Relaxed surfaces of SrCu4As2 (R-3m)

Miller indices refer to the conventional cell with roughly a = 4.2 Å, c = 23.3 Å. A slab's termination, or an adsorbate's site, needn't be the most stable one. Unless it was free, the lattice is the bulk crystal's, which may come from another functional.

A (10-17) slab with H added as an adsorbate (16 As, 32 Cu, 1 H and 8 Sr atoms), relaxed in r2SCAN with the first 28 atoms held:
57
Lattice="8.3184 0 0 -2.0796 11.5113 0 0 0 24.0986" pbc="T T F"
As 2.08 0.776 6.436
As 6.239 0.776 6.436
Cu 0 1.785 6.964
Cu 4.159 1.785 6.964
Sr 2.08 9.972 6.967
Sr 6.239 9.972 6.967
Cu 2.08 3.24 7.184
Cu 6.239 3.24 7.184
Cu 0 4.949 7.302
Cu 4.159 4.949 7.302
Cu 2.08 6.255 7.478
Cu 6.239 6.255 7.478
As 0 7.502 7.579
As 4.159 7.502 7.579
As 0 3.251 8.911
As 4.159 3.251 8.911
Cu 2.08 4.484 9.351
Cu 6.239 4.484 9.351
Cu 0 5.955 9.537
Cu 4.159 5.955 9.537
Sr 2.08 0.992 9.569
Sr 6.239 0.992 9.569
Cu 2.08 7.54 9.6
Cu 6.239 7.54 9.6
Cu 0 9.011 9.786
Cu 4.159 9.011 9.786
As 2.08 10.243 10.226
As 6.239 10.243 10.226
As 1.814 5.978 11.466
As 5.984 5.982 11.461
Cu 3.841 7.21 11.844
Cu -0.323 7.206 11.885
Sr -0.165 3.72 12.023
Sr 4.002 3.715 12.014
Cu 1.702 8.531 11.965
Cu 5.862 8.543 11.992
Cu -0.37 9.924 12.041
Cu 3.785 9.924 12.036
Cu 3.973 0.084 12.294
Cu 8.117 0.064 12.273
As 1.916 1.415 12.64
As 6.09 1.419 12.629
Cu 2.107 9.818 14.119
Cu 4.173 11.173 14.146
As 0.023 8.666 14.153
As 4.199 8.693 14.156
Cu 6.276 9.865 14.152
Cu 0.042 11.166 14.151
Cu -0.053 1.346 14.35
Cu 4.09 1.439 14.345
Cu 2.041 2.862 14.589
Cu 6.13 2.864 14.577
Sr 2.074 6.267 14.638
Sr 6.124 6.256 14.64
As -0.077 3.812 15.188
As 4.082 3.915 15.178
H -0.118 3.903 16.698

A (10-17) slab (16 As, 32 Cu and 8 Sr atoms), relaxed in r2SCAN with the first 28 atoms held:
56
Lattice="8.3184 0 0 -2.0796 11.5113 0 0 0 24.0986" pbc="T T F"
As 2.08 0.776 6.436
As 6.239 0.776 6.436
Cu 0 1.785 6.964
Cu 4.159 1.785 6.964
Sr 2.08 9.972 6.967
Sr 6.239 9.972 6.967
Cu 2.08 3.24 7.184
Cu 6.239 3.24 7.184
Cu 0 4.949 7.302
Cu 4.159 4.949 7.302
Cu 2.08 6.255 7.478
Cu 6.239 6.255 7.478
As 0 7.502 7.579
As 4.159 7.502 7.579
As 0 3.251 8.911
As 4.159 3.251 8.911
Cu 2.08 4.484 9.351
Cu 6.239 4.484 9.351
Cu 0 5.955 9.537
Cu 4.159 5.955 9.537
Sr 2.08 0.992 9.569
Sr 6.239 0.992 9.569
Cu 2.08 7.54 9.6
Cu 6.239 7.54 9.6
Cu 0 9.011 9.786
Cu 4.159 9.011 9.786
As 2.08 10.243 10.226
As 6.239 10.243 10.226
As 2.314 5.971 11.446
As 6.475 5.971 11.446
Cu 0.296 7.186 11.896
Cu 4.456 7.185 11.893
Sr 0.151 3.721 12.018
Sr 4.31 3.721 12.02
Cu 2.432 8.513 11.955
Cu 6.59 8.514 11.956
Cu 0.344 9.906 12.03
Cu 4.502 9.907 12.03
Cu 0.174 0.023 12.32
Cu 4.333 0.023 12.322
As 2.232 1.368 12.7
As 6.391 1.367 12.699
As -0.078 8.617 14.142
As 4.081 8.617 14.142
Cu 1.994 9.733 14.125
Cu 6.153 9.735 14.126
Cu -0.091 11.083 14.144
Cu 4.067 11.083 14.145
Cu 0.099 1.519 14.301
Cu 4.258 1.518 14.304
Cu 2.171 2.916 14.59
Cu 6.329 2.916 14.588
Sr 2.133 6.176 14.703
Sr 6.291 6.177 14.702
As 0.088 3.89 15.173
As 4.247 3.89 15.174

A (10-17) slab with CO added as an adsorbate (16 As, 1 C, 32 Cu, 1 O and 8 Sr atoms), relaxed in r2SCAN with the first 28 atoms held:
58
Lattice="8.3184 0 0 -2.0796 11.5113 0 0 0 24.0986" pbc="T T F"
As 2.08 0.776 6.436
As 6.239 0.776 6.436
Cu 0 1.785 6.964
Cu 4.159 1.785 6.964
Sr 2.08 9.972 6.967
Sr 6.239 9.972 6.967
Cu 2.08 3.24 7.184
Cu 6.239 3.24 7.184
Cu 0 4.949 7.302
Cu 4.159 4.949 7.302
Cu 2.08 6.255 7.478
Cu 6.239 6.255 7.478
As 0 7.502 7.579
As 4.159 7.502 7.579
As 0 3.251 8.911
As 4.159 3.251 8.911
Cu 2.08 4.484 9.351
Cu 6.239 4.484 9.351
Cu 0 5.955 9.537
Cu 4.159 5.955 9.537
Sr 2.08 0.992 9.569
Sr 6.239 0.992 9.569
Cu 2.08 7.54 9.6
Cu 6.239 7.54 9.6
Cu 0 9.011 9.786
Cu 4.159 9.011 9.786
As 2.08 10.243 10.226
As 6.239 10.243 10.226
As 1.86 5.964 11.446
As 6.039 5.969 11.441
Cu -0.24 7.225 11.879
Cu 3.872 7.169 11.886
Cu 5.888 8.492 11.898
Sr -0.143 3.688 12.032
Sr 4.025 3.683 12.013
Cu 1.814 8.589 12.027
Cu -0.326 9.91 12.027
Cu 3.928 10.097 12.075
Cu 3.915 0.052 12.25
Cu 8.182 0.066 12.3
As 6.083 1.258 12.699
As 1.889 1.369 12.688
As 4.254 8.591 14.066
As 0.253 8.666 14.145
Cu 6.417 9.554 14.058
Cu 2.305 9.95 14.181
Cu 0.121 11.102 14.157
Cu 4.13 1.428 14.34
Cu 4.494 11.106 14.393
Cu 6.17 2.92 14.524
Cu -0.088 1.434 14.576
Cu 2.018 2.858 14.588
Sr 2.069 6.145 14.689
Sr 6.216 6.157 14.693
As 4.098 3.849 15.151
As -0.058 3.885 15.17
C 7.657 0.19 15.946
O 5.703 11.447 17.064

A (10-17) slab with CO added as an adsorbate (16 As, 1 C, 32 Cu, 1 O and 8 Sr atoms), relaxed in r2SCAN with the first 28 atoms held:
58
Lattice="8.3184 0 0 -2.0796 11.5113 0 0 0 24.0986" pbc="T T F"
As 2.08 0.776 6.436
As 6.239 0.776 6.436
Cu 0 1.785 6.964
Cu 4.159 1.785 6.964
Sr 2.08 9.972 6.967
Sr 6.239 9.972 6.967
Cu 2.08 3.24 7.184
Cu 6.239 3.24 7.184
Cu 0 4.949 7.302
Cu 4.159 4.949 7.302
Cu 2.08 6.255 7.478
Cu 6.239 6.255 7.478
As 0 7.502 7.579
As 4.159 7.502 7.579
As 0 3.251 8.911
As 4.159 3.251 8.911
Cu 2.08 4.484 9.351
Cu 6.239 4.484 9.351
Cu 0 5.955 9.537
Cu 4.159 5.955 9.537
Sr 2.08 0.992 9.569
Sr 6.239 0.992 9.569
Cu 2.08 7.54 9.6
Cu 6.239 7.54 9.6
Cu 0 9.011 9.786
Cu 4.159 9.011 9.786
As 2.08 10.243 10.226
As 6.239 10.243 10.226
As 1.866 5.946 11.419
As 5.984 5.951 11.428
Cu -0.3 7.096 11.934
Cu 3.872 7.222 11.922
Cu 1.666 8.499 11.892
Cu 5.957 8.534 11.945
Sr -0.153 3.69 12.015
Sr 3.995 3.691 12.017
Cu 3.798 9.854 12.036
Cu -0.278 10.113 12.136
Cu 3.997 0.021 12.349
Cu 8.057 0.018 12.292
As 1.911 1.283 12.646
As 6.07 1.386 12.695
As -0.026 8.512 14.007
Cu 2.053 9.667 14.062
Cu 6.278 9.781 14.116
Cu 4.133 11.075 14.137
As 4.189 8.618 14.164
Cu -0.115 1.443 14.306
Cu 4.072 1.489 14.336
Cu 1.971 2.866 14.543
Cu 0.036 11.206 14.453
Cu 6.14 2.9 14.599
Sr 6.151 6.149 14.68
Sr 1.992 6.156 14.674
As -0.092 3.855 15.156
As 4.045 3.87 15.159
C 0.139 11.437 16.262
O 0.202 11.507 17.397
